Relaxed structures from a DFT study of an adlayer of Me-amd on Al/Co-terminated CoAl(110)

They can include metastable forms and reference structures, such as a clean host or a free molecule. Learned potentials proposed many of the starting structures, and made any amorphous part.

A slab (Al56C4Co56H9N2), relaxed in rev-vdW-DF2 with the first 56 atoms held:
127
Lattice="13.9062 0 0 -4.6354 11.472 0 0 0 27.5" pbc="T T F"
Al 0 0 6
Al 6.953 0 6
Co 4.635 0.819 6
Co 11.589 0.819 6
Al 2.318 1.639 6
Al 9.271 1.639 6
Co 0 2.458 6
Co 6.953 2.458 6
Al 4.635 3.278 6
Al 11.589 3.278 6
Co 2.318 4.097 6
Co 9.271 4.097 6
Al 0 4.917 6
Al 6.953 4.917 6
Co -2.318 5.736 6
Co 4.635 5.736 6
Al 2.318 6.555 6
Al 9.271 6.555 6
Co 0 7.375 6
Co 6.953 7.375 6
Al -2.318 8.194 6
Al 4.635 8.194 6
Co 2.318 9.014 6
Co 9.271 9.014 6
Al 0 9.833 6
Al 6.953 9.833 6
Co -2.318 10.653 6
Co 4.635 10.653 6
Al 3.477 0 8.007
Al 10.43 0 8.007
Co 1.159 0.819 8.007
Co 8.112 0.819 8.007
Al 5.794 1.639 8.007
Al 12.747 1.639 8.007
Co 3.477 2.458 8.007
Co 10.43 2.458 8.007
Al 1.159 3.278 8.007
Al 8.112 3.278 8.007
Co -1.159 4.097 8.007
Co 5.794 4.097 8.007
Al 3.477 4.917 8.007
Al 10.43 4.917 8.007
Co 1.159 5.736 8.007
Co 8.112 5.736 8.007
Al -1.159 6.555 8.007
Al 5.794 6.555 8.007
Co 3.477 7.375 8.007
Co 10.43 7.375 8.007
Al 1.159 8.194 8.007
Al 8.112 8.194 8.007
Co -1.159 9.014 8.007
Co 5.794 9.014 8.007
Al -3.477 9.833 8.007
Al 3.477 9.833 8.007
Co 1.159 10.653 8.007
Co 8.112 10.653 8.007
Al 0.004 0.007 10.013
Co 4.637 0.814 9.995
Co 11.58 0.81 10.011
Al 2.324 1.639 10.009
Al 9.267 1.646 10.014
Co 0.012 2.468 9.976
Co 6.948 2.454 9.99
Al 4.632 3.268 10.009
Al 11.592 3.289 9.994
Co 2.317 4.097 9.989
Co 9.273 4.101 9.983
Al 0.002 4.925 10.013
Al 6.953 4.905 9.994
Co -2.314 5.744 9.993
Co 4.618 5.722 9.968
Al 2.308 6.554 10.006
Al 9.275 6.561 10.014
Co -0.002 7.38 9.994
Co 6.954 7.384 10.026
Al -2.323 8.201 10.012
Al 4.629 8.187 10.021
Co 2.32 9.01 9.994
Co 9.257 9.033 10.022
Al 0.001 9.833 10.017
Co -2.318 10.656 9.998
Al 2.322 11.467 10.009
Al 6.951 9.822 10.058
Co 4.666 10.636 10.052
Co 1.175 0.841 11.93
Co 8.096 0.815 11.93
Co 3.478 2.451 11.936
Co 10.445 2.51 11.91
Co -1.164 4.119 11.93
Co 5.794 4.072 11.925
Co 1.16 5.744 11.937
Co 8.108 5.71 11.907
Co 3.443 7.344 11.932
Co 10.439 7.383 11.938
Co -1.165 9.014 11.937
Co 1.168 10.655 11.939
Al 12.77 1.69 12.022
Al 5.76 6.483 11.993
Co 8.112 10.638 11.983
Al 5.791 1.632 12.14
Al 1.161 3.295 12.122
Al 8.116 3.267 12.122
Al 3.471 4.895 12.13
Al 10.427 4.94 12.133
Al -1.156 6.563 12.138
Al 1.149 8.202 12.133
Co 5.796 8.958 12.069
Al -3.478 9.842 12.135
Al 3.474 9.825 12.103
Al -1.151 11.466 12.133
Al 10.411 0.111 12.198
Al 8.16 8.161 12.253
N 6.948 10.887 13.603
N 6.861 8.469 13.744
C 6.201 9.684 13.908
H 7.135 6.494 14.423
H 12.631 1.021 14.495
C 6.59 7.402 14.726
C 12.167 0.068 14.791
H 5.521 7.151 14.821
H 4.646 10.772 14.926
H 4.428 9.008 14.964
C 5.175 9.812 15.016
H 8.317 10.907 15.237
H 11.399 0.293 15.549
H 6.974 7.723 15.709
H 5.649 9.775 16.013

A slab (Al56C4Co56H9N2), relaxed in rev-vdW-DF2 with the first 56 atoms held:
127
Lattice="13.9062 0 0 -4.6354 11.472 0 0 0 27.5" pbc="T T F"
Al 0 0 6
Al 6.953 0 6
Co 4.635 0.819 6
Co 11.589 0.819 6
Al 2.318 1.639 6
Al 9.271 1.639 6
Co 0 2.458 6
Co 6.953 2.458 6
Al 4.635 3.278 6
Al 11.589 3.278 6
Co 2.318 4.097 6
Co 9.271 4.097 6
Al 0 4.917 6
Al 6.953 4.917 6
Co -2.318 5.736 6
Co 4.635 5.736 6
Al 2.318 6.555 6
Al 9.271 6.555 6
Co 0 7.375 6
Co 6.953 7.375 6
Al -2.318 8.194 6
Al 4.635 8.194 6
Co 2.318 9.014 6
Co 9.271 9.014 6
Al 0 9.833 6
Al 6.953 9.833 6
Co -2.318 10.653 6
Co 4.635 10.653 6
Al 3.477 0 8.007
Al 10.43 0 8.007
Co 1.159 0.819 8.007
Co 8.112 0.819 8.007
Al 5.794 1.639 8.007
Al 12.747 1.639 8.007
Co 3.477 2.458 8.007
Co 10.43 2.458 8.007
Al 1.159 3.278 8.007
Al 8.112 3.278 8.007
Co -1.159 4.097 8.007
Co 5.794 4.097 8.007
Al 3.477 4.917 8.007
Al 10.43 4.917 8.007
Co 1.159 5.736 8.007
Co 8.112 5.736 8.007
Al -1.159 6.555 8.007
Al 5.794 6.555 8.007
Co 3.477 7.375 8.007
Co 10.43 7.375 8.007
Al 1.159 8.194 8.007
Al 8.112 8.194 8.007
Co -1.159 9.014 8.007
Co 5.794 9.014 8.007
Al -3.477 9.833 8.007
Al 3.477 9.833 8.007
Co 1.159 10.653 8.007
Co 8.112 10.653 8.007
Al 0.004 0.002 10.009
Al 6.949 0.005 10.014
Co 4.631 0.821 9.994
Co 11.593 0.817 9.988
Al 2.316 1.638 10.018
Al 9.271 1.642 10.007
Co 0 2.459 9.991
Co 6.953 2.458 9.992
Al 4.635 3.275 10.007
Al 11.59 3.279 10.017
Co 2.313 4.1 9.988
Co 9.275 4.096 9.994
Al -0.004 4.915 10.009
Al 6.958 4.91 10.013
Co -2.317 5.739 9.993
Co 4.626 5.753 9.995
Al 2.324 6.56 10.048
Al 9.273 6.554 10.007
Co 0.001 7.372 9.988
Co 6.94 7.39 9.995
Al -2.318 8.195 10.017
Co 2.332 8.998 9.998
Co 9.269 9.018 9.989
Al -0.002 9.835 10.008
Al 6.947 9.829 10.048
Co 4.645 10.634 9.998
Co -2.319 10.651 9.993
Al 4.636 8.194 10.063
Co 1.153 0.814 11.94
Co 8.119 0.838 11.929
Co 3.482 2.457 11.939
Co 10.423 2.463 11.938
Co -1.154 4.104 11.94
Co 5.785 4.079 11.929
Co 1.13 5.719 11.935
Co 8.132 5.738 11.929
Co 10.425 7.37 11.938
Co -1.157 9.021 11.938
Co 1.14 10.652 11.93
Co 8.137 10.675 11.935
Al 3.469 0.007 12.136
Al 10.423 0.022 12.065
Al 5.798 1.63 12.136
Al 12.745 1.656 12.127
Al 1.16 3.264 12.127
Al 8.107 3.288 12.136
Al 3.481 4.898 12.068
Al 10.437 4.912 12.136
Al 5.837 6.495 12.066
Al -1.172 6.563 12.128
Co 3.514 7.403 12.102
Al 1.143 8.207 12.066
Al 8.126 8.185 12.068
Co 5.756 8.988 12.102
Al -3.466 9.828 12.128
Al 3.437 9.89 12.081
N 3.71 7.48 14.022
N 5.617 8.834 14.022
H 1.863 6.497 14.228
H 7.155 10.254 14.223
C 4.709 8.092 14.683
C 2.728 6.762 14.85
C 6.616 9.53 14.849
H 3.142 5.817 15.248
H 7.369 8.83 15.256
H 2.368 7.377 15.691
H 6.151 10.081 15.683
C 4.817 7.933 16.182
H 4.451 6.954 16.504
H 5.853 8.026 16.522
H 4.223 8.7 16.707

A slab (Al56C4Co56H9N2), relaxed in rev-vdW-DF2 with the first 56 atoms held:
127
Lattice="13.9062 0 0 -4.6354 11.472 0 0 0 27.5" pbc="T T F"
Al 0 0 6
Al 6.953 0 6
Co 4.635 0.819 6
Co 11.589 0.819 6
Al 2.318 1.639 6
Al 9.271 1.639 6
Co 0 2.458 6
Co 6.953 2.458 6
Al 4.635 3.278 6
Al 11.589 3.278 6
Co 2.318 4.097 6
Co 9.271 4.097 6
Al 0 4.917 6
Al 6.953 4.917 6
Co -2.318 5.736 6
Co 4.635 5.736 6
Al 2.318 6.555 6
Al 9.271 6.555 6
Co 0 7.375 6
Co 6.953 7.375 6
Al -2.318 8.194 6
Al 4.635 8.194 6
Co 2.318 9.014 6
Co 9.271 9.014 6
Al 0 9.833 6
Al 6.953 9.833 6
Co -2.318 10.653 6
Co 4.635 10.653 6
Al 3.477 0 8.007
Al 10.43 0 8.007
Co 1.159 0.819 8.007
Co 8.112 0.819 8.007
Al 5.794 1.639 8.007
Al 12.747 1.639 8.007
Co 3.477 2.458 8.007
Co 10.43 2.458 8.007
Al 1.159 3.278 8.007
Al 8.112 3.278 8.007
Co -1.159 4.097 8.007
Co 5.794 4.097 8.007
Al 3.477 4.917 8.007
Al 10.43 4.917 8.007
Co 1.159 5.736 8.007
Co 8.112 5.736 8.007
Al -1.159 6.555 8.007
Al 5.794 6.555 8.007
Co 3.477 7.375 8.007
Co 10.43 7.375 8.007
Al 1.159 8.194 8.007
Al 8.112 8.194 8.007
Co -1.159 9.014 8.007
Co 5.794 9.014 8.007
Al -3.477 9.833 8.007
Al 3.477 9.833 8.007
Co 1.159 10.653 8.007
Co 8.112 10.653 8.007
Co 4.654 0.824 10.017
Co 11.594 0.824 9.981
Al 2.311 1.641 9.995
Al 9.274 1.643 10.024
Co 6.956 2.435 10.021
Co 0 2.456 9.99
Al 4.636 3.282 10.014
Al 11.597 3.283 10.007
Co 2.314 4.101 9.988
Co 9.276 4.096 9.992
Al 0.002 4.918 10.016
Al 6.952 4.912 10.015
Co -2.316 5.735 9.993
Co 4.635 5.735 9.995
Al 2.316 6.558 10.015
Al 9.272 6.554 10.016
Co 0 7.379 9.998
Co 6.956 7.368 9.995
Al -2.318 8.188 10.009
Al 4.636 8.189 10.014
Co 2.302 9.03 10.011
Co 9.273 9.012 9.991
Al 0.008 9.837 10.042
Al 6.958 9.826 10.006
Co -2.326 10.64 9.968
Co 4.625 10.666 9.989
Al 9.269 11.469 10.008
Al 6.951 0.005 10.069
Co 1.152 0.817 11.924
Co 3.46 2.444 11.908
Co 10.467 2.477 11.922
Co -1.153 4.092 11.939
Co 5.8 4.079 11.94
Co 1.165 5.734 11.941
Co 8.116 5.733 11.942
Co 3.477 7.351 11.941
Co 10.437 7.372 11.936
Co -1.185 8.992 11.938
Co 5.814 8.998 11.928
Co 8.124 10.644 11.932
Co 8.171 0.805 12.047
Al -1.205 11.446 11.981
Al 5.84 11.444 12.034
Al 12.764 1.634 12.125
Al 1.159 3.277 12.127
Al 8.112 3.291 12.085
Al 3.48 4.897 12.129
Al 10.438 4.924 12.133
Al -1.154 6.54 12.135
Al 5.796 6.541 12.136
Al 1.154 8.191 12.139
Al 8.121 8.185 12.133
Al -3.486 9.828 12.128
Al 3.52 9.782 12.075
Co 1.212 10.652 12.071
Al 5.759 1.65 12.249
N 5.801 0.304 13.855
N 8.077 0.749 13.982
H 3.732 0.589 14.184
H 9.871 1.767 14.326
C 6.984 0.318 14.571
C 4.605 0.168 14.713
C 9.254 0.999 14.819
H 9.877 0.091 14.925
H -0.254 10.59 14.957
H 4.699 0.761 15.636
H 8.983 1.368 15.82
C 2.367 11.301 15.997
H 1.629 10.502 16.135
H 3.354 10.901 16.254
H 6.765 0.63 16.715

A slab (Al56C4Co56H9N2), relaxed in rev-vdW-DF2 with the first 56 atoms held:
127
Lattice="13.9062 0 0 -4.6354 11.472 0 0 0 27.5" pbc="T T F"
Al 0 0 6
Al 6.953 0 6
Co 4.635 0.819 6
Co 11.589 0.819 6
Al 2.318 1.639 6
Al 9.271 1.639 6
Co 0 2.458 6
Co 6.953 2.458 6
Al 4.635 3.278 6
Al 11.589 3.278 6
Co 2.318 4.097 6
Co 9.271 4.097 6
Al 0 4.917 6
Al 6.953 4.917 6
Co -2.318 5.736 6
Co 4.635 5.736 6
Al 2.318 6.555 6
Al 9.271 6.555 6
Co 0 7.375 6
Co 6.953 7.375 6
Al -2.318 8.194 6
Al 4.635 8.194 6
Co 2.318 9.014 6
Co 9.271 9.014 6
Al 0 9.833 6
Al 6.953 9.833 6
Co -2.318 10.653 6
Co 4.635 10.653 6
Al 3.477 0 8.007
Al 10.43 0 8.007
Co 1.159 0.819 8.007
Co 8.112 0.819 8.007
Al 5.794 1.639 8.007
Al 12.747 1.639 8.007
Co 3.477 2.458 8.007
Co 10.43 2.458 8.007
Al 1.159 3.278 8.007
Al 8.112 3.278 8.007
Co -1.159 4.097 8.007
Co 5.794 4.097 8.007
Al 3.477 4.917 8.007
Al 10.43 4.917 8.007
Co 1.159 5.736 8.007
Co 8.112 5.736 8.007
Al -1.159 6.555 8.007
Al 5.794 6.555 8.007
Co 3.477 7.375 8.007
Co 10.43 7.375 8.007
Al 1.159 8.194 8.007
Al 8.112 8.194 8.007
Co -1.159 9.014 8.007
Co 5.794 9.014 8.007
Al -3.477 9.833 8.007
Al 3.477 9.833 8.007
Co 1.159 10.653 8.007
Co 8.112 10.653 8.007
Al 0.002 0.005 10.007
Co 4.659 0.823 10.021
Co 11.578 0.838 10.007
Al 2.324 1.635 10.023
Co -0.004 2.457 10.003
Al 4.635 3.275 9.999
Co 2.317 4.086 9.995
Co 9.263 4.088 10.009
Al 0.001 4.907 10.01
Al 6.946 4.937 10.002
Co -2.305 5.731 9.98
Co 4.627 5.732 9.987
Al 2.313 6.542 10.008
Al 9.285 6.569 9.984
Co 0.001 7.367 9.989
Co 6.958 7.384 9.985
Al -2.311 8.195 10.013
Al 4.639 8.178 10.002
Co 2.315 9 9.984
Co 9.281 9.02 9.992
Al -0.004 9.827 10.003
Al 6.963 9.831 10.01
Co -2.315 10.653 9.993
Co 4.624 10.654 10.003
Al 2.315 11.468 10.01
Al 9.254 1.631 10.059
Co 6.966 2.455 10.057
Al 11.574 3.267 10.052
Co 1.15 0.803 11.941
Co 3.524 2.442 11.946
Co -1.135 4.104 11.949
Co 5.759 4.108 11.906
Co 1.157 5.708 11.934
Co 8.152 5.822 11.895
Co 3.484 7.315 11.93
Co 10.431 7.38 11.93
Co -1.146 9.011 11.937
Co 5.816 8.957 11.926
Co 1.163 10.597 11.906
Co 8.155 10.655 11.933
Al 10.463 4.939 12.038
Al 3.481 0.001 12.104
Co 8.174 0.578 12.071
Al 12.73 1.642 12.142
Co 10.348 2.36 12.061
Al 1.185 3.249 12.132
Al 8.054 3.457 12.112
Al 3.463 4.89 12.139
Al 5.811 6.532 12.127
Al -1.156 6.564 12.127
Al 1.165 8.151 12.116
Al 8.13 8.228 12.146
Al 3.505 9.694 12.074
Al -3.452 9.823 12.141
Al 5.866 11.368 12.071
Al 5.877 1.702 12.233
N 9.016 2.667 13.583
N 7.168 1.088 13.712
C 8.537 1.35 13.894
H 0.952 11.246 14.221
H 9.524 4.518 14.458
C 6.558 0.105 14.633
C 9.389 3.469 14.769
H 2.536 10.681 14.797
H 10.354 0.869 14.932
H 4.548 11.014 14.938
C 9.283 0.632 15.001
H 10.327 3.123 15.227
H 8.577 3.446 15.517
H 6.364 0.597 15.602
H 8.923 0.952 15.995

A slab (Al56C4Co56H9N2), relaxed in rev-vdW-DF2 with the first 56 atoms held:
127
Lattice="13.9062 0 0 -4.6354 11.472 0 0 0 27.5" pbc="T T F"
Al 0 0 6
Al 6.953 0 6
Co 4.635 0.819 6
Co 11.589 0.819 6
Al 2.318 1.639 6
Al 9.271 1.639 6
Co 0 2.458 6
Co 6.953 2.458 6
Al 4.635 3.278 6
Al 11.589 3.278 6
Co 2.318 4.097 6
Co 9.271 4.097 6
Al 0 4.917 6
Al 6.953 4.917 6
Co -2.318 5.736 6
Co 4.635 5.736 6
Al 2.318 6.555 6
Al 9.271 6.555 6
Co 0 7.375 6
Co 6.953 7.375 6
Al -2.318 8.194 6
Al 4.635 8.194 6
Co 2.318 9.014 6
Co 9.271 9.014 6
Al 0 9.833 6
Al 6.953 9.833 6
Co -2.318 10.653 6
Co 4.635 10.653 6
Al 3.477 0 8.007
Al 10.43 0 8.007
Co 1.159 0.819 8.007
Co 8.112 0.819 8.007
Al 5.794 1.639 8.007
Al 12.747 1.639 8.007
Co 3.477 2.458 8.007
Co 10.43 2.458 8.007
Al 1.159 3.278 8.007
Al 8.112 3.278 8.007
Co -1.159 4.097 8.007
Co 5.794 4.097 8.007
Al 3.477 4.917 8.007
Al 10.43 4.917 8.007
Co 1.159 5.736 8.007
Co 8.112 5.736 8.007
Al -1.159 6.555 8.007
Al 5.794 6.555 8.007
Co 3.477 7.375 8.007
Co 10.43 7.375 8.007
Al 1.159 8.194 8.007
Al 8.112 8.194 8.007
Co -1.159 9.014 8.007
Co 5.794 9.014 8.007
Al -3.477 9.833 8.007
Al 3.477 9.833 8.007
Co 1.159 10.653 8.007
Co 8.112 10.653 8.007
Al 6.959 0.003 10.005
Co 4.646 0.835 9.979
Co 11.595 0.812 9.999
Al 2.32 1.638 10.021
Al 9.275 1.634 10.017
Co 0.015 2.431 10.015
Co 6.958 2.458 9.988
Al 4.652 3.296 10.003
Al 11.591 3.267 10.01
Co 2.323 4.102 9.99
Co 9.271 4.087 9.989
Al -0.001 4.916 10.015
Al 6.952 4.915 10.007
Co 4.635 5.746 9.988
Co 11.583 5.73 9.991
Al 9.254 6.537 10.003
Al 2.316 6.566 10.01
Co -0.011 7.396 10.01
Co 6.946 7.372 9.986
Al -2.321 8.197 10.019
Al 4.63 8.199 10.015
Co 2.311 9.021 9.999
Co 9.269 9.006 10.001
Al -0.001 9.831 10.039
Al 6.945 9.829 10.001
Co -2.32 10.651 10.024
Co 4.634 10.652 9.992
Al 0.005 0.004 10.055
Co 8.107 0.813 11.935
Co 10.446 2.446 11.939
Co 3.5 2.529 11.906
Co -1.176 4.07 11.935
Co 5.811 4.119 11.938
Co 8.089 5.71 11.936
Co 1.175 5.76 11.936
Co 10.419 7.295 11.902
Co 3.461 7.39 11.937
Co 5.79 9.021 11.934
Co 8.05 10.619 11.939
Co 1.192 10.688 11.943
Al 3.563 0.024 12.006
Co -1.215 8.979 12.015
Al 10.408 0.003 12.141
Co 1.248 0.853 12.07
Al 12.768 1.607 12.146
Al 5.818 1.67 12.122
Al 1.136 3.329 12.068
Al 8.121 3.263 12.135
Al 10.414 4.878 12.121
Al 3.492 4.956 12.119
Al -1.137 6.504 12.079
Al 5.783 6.568 12.135
Al 1.142 8.224 12.144
Al 8.08 8.16 12.096
Al -3.574 9.842 12.065
Al 3.484 9.834 12.141
N -2.549 9.541 13.723
N 2.286 0.386 13.806
H 2.884 2.417 13.939
H 10.506 7.609 13.901
C -2.193 10.667 14.407
C -2.838 8.341 14.53
C 2.687 1.559 14.611
H -1.929 7.831 14.881
H 3.603 1.391 15.195
H 1.862 1.854 15.281
H 10.406 8.579 15.38
C -1.589 10.563 15.778
H -0.553 10.939 15.751
H -1.555 9.53 16.13
H -2.141 11.169 16.51

A slab (Al56C8Co56H18N4), relaxed in rev-vdW-DF2 with the first 56 atoms held:
142
Lattice="13.9062 0 0 -4.6354 11.472 0 0 0 27.5" pbc="T T F"
Al 0 0 6
Al 6.953 0 6
Co 4.635 0.819 6
Co 11.589 0.819 6
Al 2.318 1.639 6
Al 9.271 1.639 6
Co 0 2.458 6
Co 6.953 2.458 6
Al 4.635 3.278 6
Al 11.589 3.278 6
Co 2.318 4.097 6
Co 9.271 4.097 6
Al 0 4.917 6
Al 6.953 4.917 6
Co -2.318 5.736 6
Co 4.635 5.736 6
Al 2.318 6.555 6
Al 9.271 6.555 6
Co 0 7.375 6
Co 6.953 7.375 6
Al -2.318 8.194 6
Al 4.635 8.194 6
Co 2.318 9.014 6
Co 9.271 9.014 6
Al 0 9.833 6
Al 6.953 9.833 6
Co -2.318 10.653 6
Co 4.635 10.653 6
Al 3.477 0 8.007
Al 10.43 0 8.007
Co 1.159 0.819 8.007
Co 8.112 0.819 8.007
Al 5.794 1.639 8.007
Al 12.747 1.639 8.007
Co 3.477 2.458 8.007
Co 10.43 2.458 8.007
Al 1.159 3.278 8.007
Al 8.112 3.278 8.007
Co -1.159 4.097 8.007
Co 5.794 4.097 8.007
Al 3.477 4.917 8.007
Al 10.43 4.917 8.007
Co 1.159 5.736 8.007
Co 8.112 5.736 8.007
Al -1.159 6.555 8.007
Al 5.794 6.555 8.007
Co 3.477 7.375 8.007
Co 10.43 7.375 8.007
Al 1.159 8.194 8.007
Al 8.112 8.194 8.007
Co -1.159 9.014 8.007
Co 5.794 9.014 8.007
Al -3.477 9.833 8.007
Al 3.477 9.833 8.007
Co 1.159 10.653 8.007
Co 8.112 10.653 8.007
Al 0.003 0.012 10.014
Co 4.65 0.825 9.974
Co 11.577 0.805 10.006
Al 2.328 1.649 9.989
Al 9.264 1.636 10.006
Co 0.014 2.47 9.966
Co 6.949 2.454 9.985
Al 4.634 3.276 10.006
Al 11.591 3.278 9.977
Co 2.321 4.104 9.989
Co 9.256 4.088 9.96
Al 0.007 4.929 10.009
Al 6.944 4.904 9.986
Co 4.615 5.726 9.964
Co -2.315 5.756 10.029
Al 2.304 6.561 10
Al 9.268 6.554 10.025
Co -0.017 7.4 10.018
Co 6.956 7.384 10.03
Al 4.627 8.187 10.018
Co 2.318 9.014 9.995
Al 0.006 9.842 10.01
Co -2.327 10.645 10.013
Co 4.667 10.63 10.049
Al 2.329 11.469 10.002
Al -2.329 8.19 10.06
Co 9.286 9.014 10.091
Al 6.957 9.819 10.056
Co 8.101 0.809 11.928
Co 1.192 0.888 11.905
Co 3.476 2.474 11.929
Co 10.442 2.477 11.896
Co -1.163 4.095 11.896
Co 5.796 4.078 11.923
Co 1.176 5.75 11.935
Co 8.075 5.679 11.905
Co 3.437 7.344 11.928
Co 1.184 10.677 11.928
Al 3.508 0.051 12.017
Al 12.776 1.681 12.012
Al 10.39 4.862 11.995
Al 5.746 6.485 11.984
Co -1.158 9.005 11.974
Co 8.107 10.64 11.984
Al 5.797 1.649 12.133
Al 8.111 3.245 12.124
Al 1.161 3.316 12.127
Al 3.476 4.902 12.14
Co 10.436 7.326 12.102
Al 1.152 8.211 12.133
Co 5.793 8.96 12.064
Al 3.475 9.821 12.1
Al 10.409 0.092 12.192
Al -1.093 6.532 12.237
Al 8.144 8.156 12.229
Al -3.487 9.954 12.217
N -2.287 9.256 13.612
N 6.943 10.881 13.612
N -2.353 6.834 13.75
N 6.843 8.458 13.74
C -3.011 8.045 13.935
C 6.191 9.681 13.905
H 11.869 4.863 14.411
H 7.047 6.469 14.407
H 12.565 1.055 14.491
H -1.2 10.853 14.475
C 11.316 5.76 14.731
C 6.518 7.39 14.703
C 12.108 0.102 14.8
H 10.253 5.488 14.841
H 5.441 7.159 14.757
C -1.672 9.908 14.785
H 4.406 9.012 14.949
H 4.634 10.773 14.914
H 9.365 9.099 15.017
C 5.158 9.81 15.008
H 9.214 7.329 15.097
C 9.929 8.159 15.094
H -0.884 9.268 15.219
H 8.256 10.975 15.296
H 11.313 0.334 15.528
H -2.42 10.147 15.559
H -2.196 6.081 15.71
H 6.867 7.692 15.706
H 5.624 9.769 16.009
H 10.461 8.153 16.062

A slab (Al56C8Co56H18N4), relaxed in rev-vdW-DF2 with the first 56 atoms held:
142
Lattice="13.9062 0 0 -4.6354 11.472 0 0 0 27.5" pbc="T T F"
Al 0 0 6
Al 6.953 0 6
Co 4.635 0.819 6
Co 11.589 0.819 6
Al 2.318 1.639 6
Al 9.271 1.639 6
Co 0 2.458 6
Co 6.953 2.458 6
Al 4.635 3.278 6
Al 11.589 3.278 6
Co 2.318 4.097 6
Co 9.271 4.097 6
Al 0 4.917 6
Al 6.953 4.917 6
Co -2.318 5.736 6
Co 4.635 5.736 6
Al 2.318 6.555 6
Al 9.271 6.555 6
Co 0 7.375 6
Co 6.953 7.375 6
Al -2.318 8.194 6
Al 4.635 8.194 6
Co 2.318 9.014 6
Co 9.271 9.014 6
Al 0 9.833 6
Al 6.953 9.833 6
Co -2.318 10.653 6
Co 4.635 10.653 6
Al 3.477 0 8.007
Al 10.43 0 8.007
Co 1.159 0.819 8.007
Co 8.112 0.819 8.007
Al 5.794 1.639 8.007
Al 12.747 1.639 8.007
Co 3.477 2.458 8.007
Co 10.43 2.458 8.007
Al 1.159 3.278 8.007
Al 8.112 3.278 8.007
Co -1.159 4.097 8.007
Co 5.794 4.097 8.007
Al 3.477 4.917 8.007
Al 10.43 4.917 8.007
Co 1.159 5.736 8.007
Co 8.112 5.736 8.007
Al -1.159 6.555 8.007
Al 5.794 6.555 8.007
Co 3.477 7.375 8.007
Co 10.43 7.375 8.007
Al 1.159 8.194 8.007
Al 8.112 8.194 8.007
Co -1.159 9.014 8.007
Co 5.794 9.014 8.007
Al -3.477 9.833 8.007
Al 3.477 9.833 8.007
Co 1.159 10.653 8.007
Co 8.112 10.653 8.007
Al 6.961 0.012 9.989
Co 4.645 0.826 9.966
Co 11.585 0.815 9.986
Al 2.318 1.639 9.977
Al 9.271 1.639 10.004
Co -0.01 2.452 9.966
Co 6.957 2.463 9.986
Al 4.641 3.28 10.011
Al 11.581 3.266 9.989
Co 2.33 4.115 10.01
Co 9.25 4.088 9.968
Al -0.001 4.915 10.01
Al 6.939 4.92 10.001
Co -2.318 5.743 10.029
Al 9.263 6.547 10.023
Co 6.953 7.375 9.993
Al 4.643 8.203 10.023
Co 2.318 9.007 10.029
Al 0.001 9.835 10.01
Al 6.968 9.83 10.001
Co -2.329 10.635 10.01
Co 4.656 10.662 9.968
Al 9.266 11.47 10.011
Co 4.602 5.758 10.051
Al 2.315 6.573 10.056
Co 0 7.375 10.05
Al -2.315 8.177 10.056
Co 9.304 8.992 10.051
Co 1.177 0.845 11.903
Co 8.116 0.838 11.924
Co 3.459 2.433 11.903
Co 10.426 2.44 11.924
Co -1.179 4.051 11.897
Co 5.808 4.11 11.932
Co 8.069 5.703 11.934
Co 5.837 9.046 11.934
Co 8.098 10.64 11.932
Co 1.179 10.699 11.897
Al 3.503 0.03 12.02
Al 1.133 3.248 12.02
Al 10.386 4.847 11.991
Co 1.166 5.752 11.983
Co -1.166 8.998 11.983
Al 3.52 9.903 11.992
Al 10.435 0.013 12.141
Al 12.748 1.611 12.116
Al 5.794 1.666 12.116
Al 8.107 3.264 12.141
Al 5.787 6.571 12.106
Co 10.438 7.315 12.069
Co 3.468 7.435 12.069
Al 8.12 8.179 12.106
Al 3.496 4.817 12.21
Al -1.109 6.515 12.247
Al 1.109 8.235 12.247
Al -3.496 9.932 12.21
N 2.323 5.516 13.616
N -2.323 9.233 13.616
N -2.406 6.814 13.744
N 2.406 7.936 13.744
C 3.07 6.722 13.91
C -3.07 8.028 13.91
H 11.772 4.836 14.415
H 2.133 9.914 14.415
H 1.274 3.92 14.518
H -1.274 10.83 14.518
C 11.23 5.745 14.723
C 2.675 9.005 14.723
C 1.73 4.88 14.806
H 10.161 5.492 14.818
H 3.744 9.258 14.819
C -1.73 9.871 14.806
H 4.623 5.64 14.934
H 9.283 9.111 14.934
C 4.097 6.602 15.018
H 9.061 7.347 14.955
H 4.845 7.403 14.955
C 9.809 8.149 15.018
H 0.936 5.518 15.233
H -0.936 9.233 15.234
H 2.489 4.672 15.579
H -2.489 10.078 15.579
H -2.294 6.064 15.707
H 2.292 8.686 15.707
H 3.627 6.649 16.017
H 10.28 8.101 16.016
